Relaxed point defects in SiO2 (C2/c)

Each is one defect in a periodic cell, named by the atoms that it adds and removes. Nearby atoms may have rearranged, and its site needn't be the most stable one. Unless it was free, the lattice is the bulk crystal's, which may come from another functional.

One interstitial H atom (HO64Si32, charge -1), loosely relaxed in r2SCAN:
97
Lattice="7.0933 6.1981 -6.2056 7.0933 -6.1981 -6.2056 -7.2033 6.1981 -6.2057" pbc="T T T"
O 4.883 4.651 -15.901
Si 4.179 7.954 -15.934
O 7.214 5.708 -15.351
Si 6.255 4.427 -15.072
O 2.733 4.378 -14.438
O 4.246 1.693 -13.973
O 11.436 1.664 -13.92
O 5.957 4.308 -13.492
Si 2.422 4.447 -12.854
O 6.671 1.617 -12.807
Si 12.277 1.13 -12.653
Si 5.106 1.196 -12.695
Si 1.75 7.366 -12.652
O 3.302 7.704 -12.714
O 1.508 5.747 -12.548
O 1.639 3.118 -12.42
O 8.833 3.09 -12.443
O 1.888 0.488 -12.308
O 8.97 0.456 -12.284
O 5.501 6.596 -12.313
Si 5.353 5.01 -12.164
Si 0.925 1.757 -11.992
Si 8.057 1.766 -11.983
O 3.802 4.562 -12.021
O 0.219 10.86 -12.022
Si 4.758 7.99 -11.789
O 4.535 1.84 -11.33
O 11.663 1.786 -11.321
O 1.055 8.036 -11.344
O -0.982 4.494 -10.872
O 6.156 4.468 -10.862
O 0.648 1.778 -10.399
O 7.797 1.835 -10.39
O 3.977 8.021 -10.338
Si 0.657 7.953 -9.787
O 5.002 -1.577 -9.727
Si 4.277 1.77 -9.737
O 1.383 4.623 -9.702
O 8.515 4.587 -9.703
Si 3.448 -1.147 -9.583
Si 10.527 -1.132 -9.556
Si 6.96 5.02 -9.57
Si -0.171 5.066 -9.596
O -0.318 6.677 -9.546
O 3.356 0.466 -9.434
O 10.423 0.482 -9.425
O -0.106 9.296 -9.366
O -3.636 3.115 -9.307
O 3.503 3.094 -9.273
O 7.19 -3.029 -9.209
O -3.481 5.742 -9.163
O 7.301 -0.427 -9.15
Si 0.027 1.127 -9.066
O 3.676 5.717 -9.092
Si -3.688 7.361 -9.067
Si 7.23 1.187 -9.024
Si 3.504 7.332 -8.994
Si 6.367 -1.72 -8.859
O -1.518 1.572 -8.942
O 5.665 1.615 -8.914
Si 2.734 4.427 -8.833
O 1.936 7.715 -8.821
O 2.836 -1.841 -8.262
O 6.36 4.344 -8.231
O -0.763 4.446 -8.246
O 0.874 1.659 -7.8
O 8.096 1.68 -7.753
O 6 -1.769 -7.288
O 2.384 4.347 -7.256
O -4.73 4.38 -7.284
Si 2.497 -1.772 -6.683
O 3.272 1.525 -6.681
Si -1.15 4.483 -6.679
O 6.733 -4.632 -6.577
Si 6.055 4.438 -6.649
Si 1.708 1.129 -6.522
O 1.551 -0.484 -6.412
O -2.01 3.194 -6.367
O 5.088 5.71 -6.36
O -2.071 5.784 -6.377
O 5.327 3.097 -6.168
O 5.543 0.475 -6.002
Si -5.314 5.071 -5.961
Si 5.409 -1.137 -5.941
Si 1.77 5.041 -5.936
O 3.854 -1.573 -5.825
O 0.214 4.615 -5.801
Si 4.573 1.75 -5.743
O 1.207 1.822 -5.182
H -0.978 2.052 -4.708
O -4.496 4.581 -4.662
O 2.614 4.564 -4.647
O 4.187 1.825 -4.181
Si 0.539 1.775 -3.696
O -0.274 0.42 -3.244
O 1.958 1.518 -2.795
Si 2.797 -1.752 -2.658

One interstitial H atom (HO64Si32, atomic moments summing to 0.6 μB), loosely relaxed in r2SCAN:
97
Lattice="7.0933 6.1981 -6.2056 7.0933 -6.1981 -6.2056 -7.2033 6.1981 -6.2057" pbc="T T T"
Si 4.172 7.951 -15.976
O 4.885 4.632 -15.893
O 7.215 5.721 -15.357
Si 6.259 4.442 -15.061
O 2.719 4.395 -14.434
O 4.373 1.68 -13.981
O 11.501 1.662 -13.985
O 5.95 4.376 -13.476
Si 2.405 4.449 -12.851
O 6.715 1.585 -12.786
O 3.116 7.735 -12.83
Si 12.301 1.14 -12.678
Si 5.159 1.168 -12.67
Si 1.565 7.335 -12.665
O 1.439 5.719 -12.55
O 1.675 3.099 -12.403
O 8.853 3.084 -12.421
O 9.005 0.445 -12.255
O 1.896 0.474 -12.262
O 5.438 6.68 -12.3
Si 5.335 5.065 -12.158
Si 0.942 1.752 -11.955
Si 8.093 1.755 -11.959
O 3.78 4.642 -12.019
Si 4.479 7.959 -11.981
O 0.224 10.837 -12.032
O 4.532 1.845 -11.352
O 11.669 1.811 -11.359
O 0.979 8.015 -11.328
O -0.987 4.52 -10.867
O 6.158 4.567 -10.861
O 0.65 1.806 -10.366
O 7.79 1.842 -10.374
O 4.075 7.995 -10.41
Si 4.23 1.757 -9.766
Si 0.645 7.951 -9.75
O 4.982 -1.611 -9.703
O 1.371 4.636 -9.687
O 8.537 4.645 -9.705
Si 3.425 -1.165 -9.582
Si 10.531 -1.143 -9.563
Si -0.185 5.059 -9.574
Si 6.982 5.067 -9.567
O 3.314 0.45 -9.472
O 10.422 0.473 -9.469
O -0.315 6.672 -9.472
O 3.473 3.087 -9.302
O -0.093 9.298 -9.31
O 7.177 -3.067 -9.247
O 7.279 -0.451 -9.178
O -3.42 5.718 -9.165
Si 7.164 1.163 -9.056
O 3.689 5.714 -9.137
Si -3.536 7.334 -9.059
Si 0.015 1.139 -9.046
Si 3.551 7.327 -9.042
Si 6.358 -1.746 -8.857
O -1.541 1.567 -8.949
O 5.607 1.583 -8.941
O 1.995 7.741 -8.881
Si 2.737 4.431 -8.847
O 2.806 -1.835 -8.255
O -0.799 4.397 -8.246
O 6.369 4.383 -8.246
O 0.816 1.659 -7.74
O 7.951 1.674 -7.746
O 6.029 -1.808 -7.281
O -4.707 4.389 -7.289
O 2.417 4.359 -7.265
Si 2.491 -1.767 -6.672
Si 6.056 4.445 -6.661
Si -1.135 4.456 -6.671
O 6.765 -4.634 -6.571
O 3.227 1.542 -6.635
Si 1.672 1.127 -6.476
O 1.536 -0.487 -6.378
O 5.097 5.722 -6.364
O -1.971 3.141 -6.297
O -2.052 5.753 -6.345
O 5.318 3.1 -6.212
O 5.543 0.473 -6.061
Si 5.416 -1.141 -5.954
Si -5.31 5.056 -5.955
Si 1.797 5.028 -5.938
O 3.859 -1.56 -5.836
Si 4.582 1.75 -5.774
O 0.24 4.582 -5.82
O 1.14 1.795 -5.11
H -0.953 2.213 -4.693
O -4.491 4.524 -4.669
O 2.618 4.519 -4.643
O 4.254 1.807 -4.194
Si 0.755 1.758 -3.537
O -0.211 0.485 -3.226
O 3.546 -3.1 -3.116
Si 2.816 -1.752 -2.664
O 2.117 1.546 -2.69

One interstitial H atom (HO128Si64, charge +1), loosely relaxed in r2SCAN:
193
Lattice="7.0383 0 -12.4112 -14.2966 0 -0.0001 -7.1483 12.3962 -0.0001" pbc="T T T"
O 1.676 3.101 -12.396
O -9.04 9.293 -12.41
O -1.904 9.29 -12.404
O -5.231 0.446 -12.302
O 1.895 0.484 -12.263
O -8.829 6.667 -12.251
O -1.692 6.669 -12.267
Si -8.96 5.057 -12.168
Si -1.798 5.055 -12.158
Si -12.51 11.228 -12.164
Si -5.374 11.266 -12.152
Si -6.175 1.725 -12.005
Si 0.935 1.756 -11.954
O -3.353 4.628 -12.038
O 3.788 4.631 -12.023
Si -2.646 7.947 -11.957
Si -9.783 7.954 -11.961
O -6.926 10.833 -12.029
O 0.225 10.828 -12.031
O -2.617 1.812 -11.337
O 4.59 1.81 -11.344
O -6.226 7.945 -11.304
O 0.961 8.018 -11.338
O -8.144 4.521 -10.862
O -0.991 4.532 -10.861
O -11.714 10.72 -10.855
O -4.576 10.774 -10.838
O -6.464 1.781 -10.409
O 0.647 1.804 -10.364
O -10.077 8.012 -10.373
O -2.952 8.007 -10.372
Si -2.916 1.739 -9.755
Si 4.25 1.803 -9.783
Si 0.659 7.954 -9.755
O 1.371 4.652 -9.687
Si -6.5 7.931 -9.717
O -2.215 10.741 -9.689
O -9.344 10.824 -9.676
O -5.797 4.572 -9.612
Si -7.321 5.047 -9.598
Si -0.191 5.064 -9.565
Si -10.901 11.242 -9.562
O -3.875 0.462 -9.452
O -0.3 6.679 -9.451
Si -3.739 11.243 -9.548
O 3.442 0.472 -9.387
O -7.445 6.627 -9.351
O -10.801 3.128 -9.329
O -3.657 3.084 -9.304
O -14.351 9.31 -9.292
O -7.246 9.271 -9.286
O -3.46 5.717 -9.181
O -7.016 11.91 -9.155
O -14.3 11.966 -9.155
Si -7.07 1.161 -9.07
O -10.583 5.733 -9.147
Si 0.015 1.13 -9.045
Si -3.559 7.334 -9.047
Si -10.705 7.354 -9.049
O -1.542 1.546 -8.929
O -8.588 1.887 -8.942
Si -11.559 4.467 -8.858
O -5.12 7.742 -8.906
O -12.261 7.76 -8.929
Si -4.37 4.426 -8.838
Si -15.149 10.611 -8.843
Si -7.969 10.631 -8.847
H -8.34 3.165 -8.572
O -8.052 4.211 -8.289
O -0.802 4.383 -8.241
O -11.534 10.58 -8.24
O -4.384 10.608 -8.223
O -6.291 1.681 -7.766
O 0.827 1.663 -7.755
O -9.895 7.892 -7.76
O -2.745 7.853 -7.756
O -11.842 4.378 -7.274
O -4.649 4.376 -7.253
O -15.442 10.563 -7.261
O -8.272 10.573 -7.264
Si -1.099 4.441 -6.654
Si -11.825 10.639 -6.652
O -11.121 1.576 -6.562
O -3.944 1.558 -6.577
Si -8.28 4.439 -6.597
O -14.674 7.755 -6.577
O -7.524 7.764 -6.576
Si -4.687 10.654 -6.636
Si -5.496 1.14 -6.452
Si -1.934 7.335 -6.458
Si -9.084 7.373 -6.47
Si 1.615 1.146 -6.447
O -9.192 5.74 -6.42
O -12.78 11.926 -6.36
O -2.053 5.72 -6.349
O -5.642 11.929 -6.332
O -9.002 3.086 -6.2
O -1.833 3.096 -6.203
O -12.564 9.298 -6.198
O -5.417 9.303 -6.2
O -8.793 0.473 -6.086
O -1.618 0.468 -6.054
O -12.346 6.671 -6.065
O -5.2 6.676 -6.056
O -6.856 4.638 -5.915
Si -12.465 5.057 -5.949
Si -5.285 5.066 -5.95
Si -16.05 11.249 -5.938
Si -8.889 11.25 -5.94
O 0.278 4.635 -5.83
O -10.449 10.835 -5.828
O -3.313 10.845 -5.808
Si -9.75 1.735 -5.732
Si -2.565 1.751 -5.75
Si -13.298 7.951 -5.748
Si -6.149 7.96 -5.745
O -6.136 1.823 -5.144
O 0.994 1.818 -5.127
O -9.707 7.997 -5.132
O -2.554 8.008 -5.135
O -11.64 4.53 -4.665
O -4.53 4.532 -4.635
O -15.233 10.742 -4.648
O -8.085 10.72 -4.646
O -10.025 1.81 -4.152
O -2.878 1.815 -4.168
O -13.598 8.004 -4.162
O -6.457 8.019 -4.165
Si -6.433 1.758 -3.553
Si -2.859 7.947 -3.55
Si 0.7 1.746 -3.541
O -9.283 4.641 -3.5
O -2.149 4.632 -3.474
Si -10.013 7.951 -3.543
O -12.863 10.837 -3.473
O -5.716 10.829 -3.475
Si -10.844 5.057 -3.364
Si -7.274 11.243 -3.351
Si -14.419 11.258 -3.353
O -7.384 0.479 -3.25
Si -3.704 5.055 -3.346
O -0.245 0.462 -3.234
O -10.964 6.669 -3.245
O -3.814 6.668 -3.242
O -7.174 3.107 -3.12
O -0.034 3.092 -3.089
O -10.751 9.295 -3.097
O -3.595 9.292 -3.11
O -14.11 5.716 -2.953
O -6.962 5.727 -2.971
O -10.535 11.922 -2.953
O -17.689 11.918 -2.948
Si -10.657 1.134 -2.829
Si -3.499 1.14 -2.847
Si -14.223 7.333 -2.838
Si -7.078 7.343 -2.843
O -12.214 1.557 -2.721
O -5.056 1.567 -2.731
Si -15.065 4.439 -2.654
Si -7.911 4.447 -2.657
O -15.78 7.753 -2.722
O -8.636 7.756 -2.722
Si -18.634 10.63 -2.653
Si -11.486 10.641 -2.647
O -11.457 4.38 -2.042
O -4.321 4.38 -2.023
O -15.036 10.586 -2.029
O -7.89 10.565 -2.028
O -9.845 1.664 -1.541
O -2.691 1.661 -1.547
O -13.427 7.848 -1.529
O -6.27 7.86 -1.546
O -15.371 4.378 -1.065
O -8.22 4.384 -1.075
O -18.933 10.543 -1.069
O -11.789 10.587 -1.059
Si -11.761 4.432 -0.459
O -14.601 1.543 -0.398
O -7.479 1.561 -0.367
Si -4.632 4.445 -0.441
O -18.197 7.752 -0.37
O -11.073 7.755 -0.353
Si -15.343 10.64 -0.445
Si -8.192 10.626 -0.444
Si -1.861 1.126 -0.276
Si -5.461 7.341 -0.251
Si -9.036 1.137 -0.249
Si -12.625 7.317 -0.235
O -12.726 5.698 -0.13
O -5.579 5.726 -0.136
O -16.294 11.919 -0.135
O -9.138 11.915 -0.137
O -12.494 3.083 -0.013

One interstitial Li atom (LiO64Si32, charge +1), relaxed in r2SCAN:
97
Lattice="7.0933 6.1981 -6.2056 7.0933 -6.1981 -6.2056 -7.2033 6.1981 -6.2057" pbc="T T T"
Li 8.129 4.292 -16.293
Si 4.17 7.941 -15.967
O 4.736 4.545 -15.766
O 6.935 3.082 -15.435
O 7.089 5.607 -15.308
Si 6.074 4.367 -14.915
O 2.562 4.485 -14.345
O 4.413 1.686 -14.034
O 11.433 1.645 -13.926
O 5.853 4.33 -13.341
O 6.735 1.552 -12.786
Si 2.303 4.526 -12.753
Si 12.303 1.129 -12.669
Si 5.165 1.179 -12.695
O 3.065 7.818 -12.727
Si 1.506 7.413 -12.603
O 8.854 3.091 -12.526
O 1.938 0.572 -12.425
O 1.362 5.808 -12.419
O 9.05 0.463 -12.258
O 1.585 3.174 -12.3
O 5.393 6.693 -12.228
Si 0.905 1.766 -12.006
Si 8.125 1.769 -11.982
Si 5.246 5.088 -12.046
O 0.342 10.879 -11.992
O 3.684 4.707 -11.934
Si 4.452 7.981 -11.91
O 4.535 1.904 -11.4
O 11.723 1.791 -11.33
O 0.889 8.113 -11.268
O -1.017 4.495 -10.883
O 6.085 4.578 -10.771
O 0.584 1.604 -10.432
O 7.862 1.903 -10.39
O 4.124 8.034 -10.327
Si 4.274 1.838 -9.805
O 8.561 4.694 -9.791
O 5.03 -1.56 -9.693
Si 0.559 7.887 -9.693
Si 3.513 -1.076 -9.628
O 1.306 4.591 -9.613
Si -0.256 4.995 -9.551
Si 7.017 5.13 -9.576
Si 10.405 -1.125 -9.492
O 3.378 0.517 -9.487
O 10.391 0.492 -9.447
O -0.384 6.617 -9.441
O 3.473 3.124 -9.317
O -3.388 5.753 -9.277
O 7.318 -0.384 -9.212
Si -0.03 1.06 -9.054
Si 7.21 1.231 -9.076
O 3.631 5.726 -9.122
Si -3.488 7.369 -9.133
O 5.659 1.68 -8.996
Si 3.518 7.334 -9.01
Si 6.439 -1.711 -8.901
O -1.564 1.529 -8.901
O 1.948 7.743 -8.886
Si 2.705 4.43 -8.814
O 2.699 -1.795 -8.416
O -0.912 4.341 -8.237
O 6.506 4.485 -8.196
O 0.866 1.6 -7.833
O 7.953 1.726 -7.727
O -4.649 4.438 -7.39
O 6.175 -1.812 -7.314
O 2.437 4.34 -7.222
Si 2.502 -1.769 -6.78
O 6.755 -4.625 -6.657
O 3.263 1.578 -6.654
Si -1.167 4.459 -6.645
Si 6.141 4.469 -6.635
Si 1.707 1.139 -6.53
O 1.594 -0.478 -6.419
O 5.157 5.71 -6.297
O -2.1 5.764 -6.347
O 5.435 3.094 -6.238
O 5.572 0.457 -6.119
O -1.903 3.131 -6.14
Si -5.21 5.169 -6.101
O 3.918 -1.611 -6.033
Si 5.471 -1.16 -6.022
O 0.223 4.668 -5.853
Si 1.791 5.05 -5.927
Si 4.642 1.758 -5.826
O 1.079 1.829 -5.222
O -4.429 4.667 -4.751
O 2.539 4.531 -4.591
O 4.349 1.84 -4.243
Si 0.789 1.804 -3.633
O -0.182 0.546 -3.3
O 3.563 -3.081 -3.174
O 0.081 3.167 -3.197
Si 2.851 -1.714 -2.778
O 2.168 1.615 -2.809

One interstitial Mg atom (MgO64Si32, charge +2), loosely relaxed in r2SCAN:
97
Lattice="7.0933 6.1981 -6.2056 7.0933 -6.1981 -6.2056 -7.2033 6.1981 -6.2057" pbc="T T T"
Si 4.117 7.949 -15.972
O 4.951 4.659 -15.864
O 7.28 5.743 -15.388
O 3.394 9.251 -15.358
Si 6.35 4.426 -15.103
O 2.713 4.308 -14.55
O 11.531 1.706 -14.058
O 4.267 1.512 -13.859
O 6.145 4.248 -13.508
Si 2.483 4.384 -12.952
O 3.277 7.692 -12.906
O 6.722 1.43 -12.84
Si 1.691 7.293 -12.761
Si 5.193 0.966 -12.668
Si 12.223 1.24 -12.663
O 1.587 5.694 -12.613
O 1.684 3.104 -12.437
O 1.754 0.509 -12.265
O 9.102 0.479 -12.34
O 8.754 3.101 -12.331
O 5.608 6.502 -12.296
O 3.9 4.5 -12.174
Si 5.468 4.872 -12.193
Si 4.677 7.763 -12.118
O 0.097 10.816 -12.099
Si 8.085 1.691 -11.989
Si 0.865 1.84 -11.932
O 1.122 8.042 -11.454
O 11.565 1.938 -11.359
O 4.584 1.444 -11.268
O -0.906 4.565 -11.008
O 6.21 4.402 -10.84
O 2.432 -1.485 -10.711
O 4.276 8.18 -10.568
O 7.739 1.702 -10.422
O 0.63 1.888 -10.332
Si 0.744 7.98 -9.879
O 1.503 4.682 -9.834
O 4.737 -1.538 -9.745
Si 4.279 1.759 -9.714
Si -0.052 5.078 -9.748
Si 10.583 -1.173 -9.627
O -0.18 6.684 -9.566
O 10.402 0.438 -9.509
O 3.624 3.193 -9.532
Si 6.842 4.987 -9.465
O 3.811 5.844 -9.457
O -0.014 9.32 -9.464
Si 3.212 -0.976 -9.335
O 8.376 4.497 -9.291
O 7.147 -0.534 -9.214
O 3.212 0.613 -9.225
Si 3.68 7.435 -9.194
Si 7.156 1.088 -9.068
Si 2.911 4.541 -9.058
O -3.598 5.679 -9.054
O 2.135 7.868 -9.055
Si -0.008 1.158 -9.043
O -1.583 1.519 -8.965
Si -3.685 7.299 -8.966
Si 6.165 -1.764 -8.872
O 5.629 1.585 -8.854
O -0.69 4.32 -8.463
O 6.026 4.393 -8.211
O 2.683 -1.741 -8.068
O 8.064 1.597 -7.836
O 0.717 1.664 -7.685
O 2.712 4.512 -7.456
O 5.738 -1.739 -7.337
O -4.545 4.348 -6.974
Si -0.829 4.302 -6.89
Si 5.844 4.482 -6.615
O 6.684 -4.522 -6.53
Si 2.377 -1.72 -6.47
O 3.06 1.622 -6.473
Si 1.516 1.167 -6.364
O -1.698 2.992 -6.365
O -1.909 5.482 -6.404
O 5.009 5.828 -6.268
O 1.418 -0.448 -6.175
O 5.156 3.158 -6.068
O 0.509 4.498 -6.065
Si 2.041 5.06 -6.1
O 5.409 0.534 -6.02
Si 5.298 -1.079 -5.937
Si -5.507 5.134 -5.875
O 3.76 -1.513 -5.662
Si 4.444 1.789 -5.654
Mg -3.033 4.078 -5.393
O 0.859 1.854 -5.068
O 2.771 4.508 -4.776
O 4.172 1.778 -4.06
Si 0.588 1.732 -3.485
O -0.322 0.41 -3.223
O -0.25 3.051 -3.079
O 1.967 1.566 -2.653
Si 2.751 -1.828 -2.46

One interstitial Mg atom (MgO64Si32), loosely relaxed in r2SCAN:
97
Lattice="7.0933 6.1981 -6.2056 7.0933 -6.1981 -6.2056 -7.2033 6.1981 -6.2057" pbc="T T T"
Si 4.097 7.983 -16.009
O 4.925 4.602 -15.795
O 7.238 5.72 -15.396
O 3.318 9.259 -15.408
Si 6.328 4.408 -15.002
O 2.629 4.324 -14.533
O 11.511 1.713 -14.027
O 4.285 1.477 -13.851
O 6.167 4.16 -13.423
O 5.624 6.539 -13.365
Si 2.495 4.399 -12.918
O 6.704 1.365 -12.773
O 3.287 7.839 -12.802
Si 1.738 7.333 -12.709
Si 5.163 0.919 -12.619
Si 12.175 1.231 -12.643
O 1.635 5.739 -12.564
O 1.759 0.569 -12.36
O 8.763 3.08 -12.406
O 1.615 3.162 -12.401
O 9.068 0.46 -12.274
Si 5.437 5.175 -12.281
O 3.932 4.449 -12.226
Si 4.864 7.401 -12.08
O 0.122 10.876 -12.1
Si 8.072 1.703 -11.973
Si 0.863 1.862 -11.873
O 11.374 1.905 -11.417
O 1.125 8.064 -11.395
O 4.551 1.498 -11.254
O -0.978 4.54 -10.912
O 6.24 4.608 -10.923
O 2.511 -1.468 -10.812
O 4.129 8.243 -10.461
O 7.782 1.797 -10.388
O 0.783 1.787 -10.277
O 1.444 4.66 -9.77
Si 0.705 7.964 -9.822
O 4.846 -1.52 -9.713
Si 4.276 1.767 -9.691
Si 10.581 -1.17 -9.568
Si -0.114 5.058 -9.646
O -0.249 6.674 -9.572
Si 6.821 5.077 -9.511
Si 3.322 -1.02 -9.429
O 10.46 0.446 -9.431
O 3.59 3.18 -9.435
O 8.373 4.599 -9.398
O -0.041 9.315 -9.44
O 6.975 -3.085 -9.29
O 3.754 5.827 -9.315
O 7.213 -0.469 -9.205
O 3.277 0.565 -9.204
O -1.502 1.766 -9.247
Si 3.62 7.443 -9.154
O -3.565 5.68 -9.119
Si -0.037 1.133 -8.998
Si 7.193 1.147 -9.045
Si 2.849 4.527 -8.979
Si -3.629 7.3 -8.98
Si 6.248 -1.727 -8.877
O 5.654 1.624 -8.856
O 2.041 7.775 -8.935
O -0.701 4.37 -8.313
O 2.709 -1.816 -8.196
O 6.08 4.404 -8.235
O 8.079 1.633 -7.784
O 0.794 1.706 -7.717
O 2.603 4.462 -7.381
O 5.909 -1.732 -7.307
O -4.629 4.369 -7.071
Si -0.922 4.257 -6.728
Si 2.406 -1.764 -6.6
Si 5.886 4.494 -6.637
O 6.627 -4.497 -6.379
Si 1.556 1.155 -6.406
O 3.096 1.645 -6.44
O 1.492 -0.462 -6.31
O -1.666 2.887 -6.262
O -1.997 5.46 -6.339
O 5.01 5.809 -6.28
O 5.226 3.146 -6.096
O 5.433 0.514 -6.02
Si 1.966 5.044 -6.022
Si 5.341 -1.104 -5.94
O 0.44 4.503 -5.915
Si -5.478 5.206 -5.92
O 3.793 -1.554 -5.788
Si 4.497 1.79 -5.654
Mg -3.456 3.418 -5.611
O 0.86 1.745 -5.079
O 2.772 4.523 -4.727
O 4.253 1.79 -4.058
Si 0.625 1.75 -3.483
O -0.313 0.49 -3.084
O 2.032 1.579 -2.701
Si 2.721 -1.791 -2.54

One interstitial Mg atom (MgO64Si32, charge -2), loosely relaxed in r2SCAN:
97
Lattice="7.0933 6.1981 -6.2056 7.0933 -6.1981 -6.2056 -7.2033 6.1981 -6.2057" pbc="T T T"
Si 4.234 7.939 -15.996
O 4.97 4.663 -15.906
O 7.048 3.122 -15.471
O 7.29 5.747 -15.331
Si 6.32 4.489 -15.006
O 2.79 4.37 -14.46
O 11.528 1.664 -14.056
O 4.327 1.575 -13.915
O 5.927 4.499 -13.446
Si 2.474 4.358 -12.869
O 6.686 1.516 -12.787
O 3.268 7.798 -12.786
Si 12.232 1.119 -12.718
Si 1.716 7.307 -12.7
Si 5.141 1.066 -12.623
O 1.558 3.099 -12.518
O 1.614 5.707 -12.542
O 1.78 0.418 -12.393
O 8.784 3.084 -12.379
O 9.015 0.468 -12.296
O 0.057 10.763 -12.247
Si 5.255 5.144 -12.058
Si 4.989 7.474 -12.069
Si 0.908 1.727 -12.026
Si 8.056 1.737 -11.955
O 3.813 4.302 -12
O 11.617 1.801 -11.393
O 1.053 8.051 -11.416
O 4.562 1.692 -11.274
O -0.998 4.587 -10.811
O 6.17 4.664 -10.802
O 4.423 7.93 -10.519
O 7.742 1.711 -10.376
O 0.683 1.812 -10.444
O 8.491 4.407 -9.822
Si 0.753 8.045 -9.817
Si 4.224 1.695 -9.694
O 1.408 4.596 -9.73
O 4.933 -1.532 -9.598
Si 10.614 -1.142 -9.568
Si -0.112 5.105 -9.574
O -0.149 6.722 -9.493
Si 3.329 -1.17 -9.443
O 3.244 0.457 -9.399
O 10.489 0.475 -9.428
Si 7.013 5.1 -9.393
O -3.557 3.095 -9.316
O 3.512 3.071 -9.304
O -3.542 5.738 -9.218
O 3.688 5.728 -9.248
Si 3.702 7.346 -9.198
O 7.029 -3.086 -9.138
O 7.284 -0.515 -9.052
Si 0.123 1.167 -9.081
O 2.172 7.864 -9.072
Si 7.163 1.099 -9.011
O -1.46 1.569 -9.018
Si -3.626 7.348 -9.007
O 5.606 1.498 -8.86
Si 2.786 4.428 -8.899
Si 6.271 -1.748 -8.742
O 5.994 4.267 -8.363
O -0.723 4.456 -8.235
O 2.858 -1.72 -8.007
O 1.004 1.778 -7.894
O 8.061 1.623 -7.772
O -4.708 4.336 -7.357
O 2.473 4.419 -7.312
O 5.911 -1.781 -7.169
Si -6.036 5.406 -7.083
Si 5.812 4.37 -6.752
Si -1.047 4.382 -6.66
O 6.69 -4.664 -6.573
Si 2.398 -1.694 -6.478
O 2.976 1.444 -6.505
Si 1.245 1.173 -6.353
O 4.941 5.714 -6.404
O -1.918 3.083 -6.277
O -2.035 5.638 -6.323
O 1.417 -0.469 -6.19
O -0.523 1.018 -6.203
O 5.054 3.081 -6.212
O 5.375 0.498 -5.975
Si 1.867 5.048 -5.966
Si 5.297 -1.11 -5.844
Mg -3.796 3.493 -5.834
O 0.319 4.58 -5.821
Si 4.323 1.732 -5.727
O 3.771 -1.587 -5.599
O 1.25 2.064 -4.953
O 2.702 4.586 -4.669
O -4.555 4.343 -4.396
O 4.175 1.865 -4.107
Si 0.718 1.823 -3.467
O -0.248 0.541 -3.352
Si 2.78 -1.806 -2.784
O 2.052 1.602 -2.559

One interstitial Mg atom (MgO64Si32, charge -1, atomic moments summing to 0.5 μB), loosely relaxed in r2SCAN:
97
Lattice="7.0933 6.1981 -6.2056 7.0933 -6.1981 -6.2056 -7.2033 6.1981 -6.2057" pbc="T T T"
Si 4.139 7.94 -15.96
O 4.947 4.647 -15.904
O 7.106 3.16 -15.535
O 7.25 5.817 -15.397
Si 6.332 4.506 -15.063
O 2.718 4.332 -14.52
O 11.529 1.664 -14.039
O 4.317 1.551 -13.895
O 5.991 4.484 -13.488
Si 2.455 4.356 -12.92
O 6.722 1.473 -12.849
Si 1.773 7.319 -12.752
O 3.341 7.772 -12.834
Si 5.185 1.012 -12.655
Si 12.244 1.145 -12.677
O 1.66 5.731 -12.566
O 1.471 3.184 -12.492
O 8.793 3.071 -12.443
O 9.052 0.454 -12.309
O 3.825 4.229 -12.104
Si 5.236 5.109 -12.15
Si 5.003 7.415 -12.129
O 1.872 0.618 -11.964
Si 8.08 1.717 -12.004
Si 0.834 1.852 -11.907
O 0.065 10.72 -11.929
O 1.158 8.097 -11.453
O 4.648 1.606 -11.273
O 11.628 1.827 -11.347
O -0.969 4.624 -10.933
O 6.098 4.572 -10.843
O 4.395 7.976 -10.565
O 7.755 1.761 -10.424
O 0.449 2.027 -10.353
Si 0.766 8.044 -9.865
O 1.45 4.671 -9.792
O 4.777 -1.63 -9.746
Si 4.279 1.743 -9.716
Si -0.097 5.116 -9.672
Si 10.584 -1.172 -9.607
O -0.154 6.739 -9.572
Si 3.236 -1.061 -9.541
O 10.413 0.44 -9.466
O 8.401 4.478 -9.525
Si 6.869 5.023 -9.495
O 3.556 3.125 -9.402
O 7.159 -0.51 -9.27
O 3.272 0.529 -9.346
O 10.595 3.077 -9.289
O 3.77 5.748 -9.304
O 6.915 -3.13 -9.209
Si 3.726 7.36 -9.201
Si 7.173 1.104 -9.079
O -3.606 5.699 -9.109
O 2.191 7.877 -9.108
Si -0.007 1.237 -9.026
Si 2.824 4.47 -8.965
Si -3.679 7.32 -8.959
Si 6.18 -1.753 -8.894
O -1.605 1.541 -8.881
O 5.645 1.588 -8.856
O -0.714 4.43 -8.349
O 2.671 -1.758 -8.214
O 6.163 4.351 -8.203
O 8.097 1.565 -7.832
O 0.899 1.799 -7.829
O 2.544 4.448 -7.382
O 5.878 -1.675 -7.321
O -4.561 4.211 -7.109
Si -0.987 4.334 -6.764
O 6.705 -4.651 -6.561
Si 2.399 -1.729 -6.61
Si 5.899 4.412 -6.603
O 2.949 1.539 -6.504
O -1.981 5.577 -6.375
Si 1.263 1.147 -6.329
O -1.789 2.998 -6.334
O 4.995 5.741 -6.33
O 1.474 -0.491 -6.236
O 5.078 3.115 -6.154
Si -5.601 5.255 -6.175
O -0.513 0.84 -6.125
O 5.334 0.538 -6.003
Si 1.915 5.032 -6.028
Si 5.302 -1.07 -5.948
O 0.38 4.522 -5.93
O 3.796 -1.627 -5.793
Si 4.3 1.773 -5.704
Mg -3.569 3.325 -5.608
O 1.211 1.931 -4.877
O 2.723 4.532 -4.73
O -4.646 4.653 -4.691
O 4.107 1.816 -4.08
Si 0.675 1.76 -3.387
O -0.262 0.447 -3.182
Si 2.723 -1.819 -2.557
O 2 1.581 -2.463
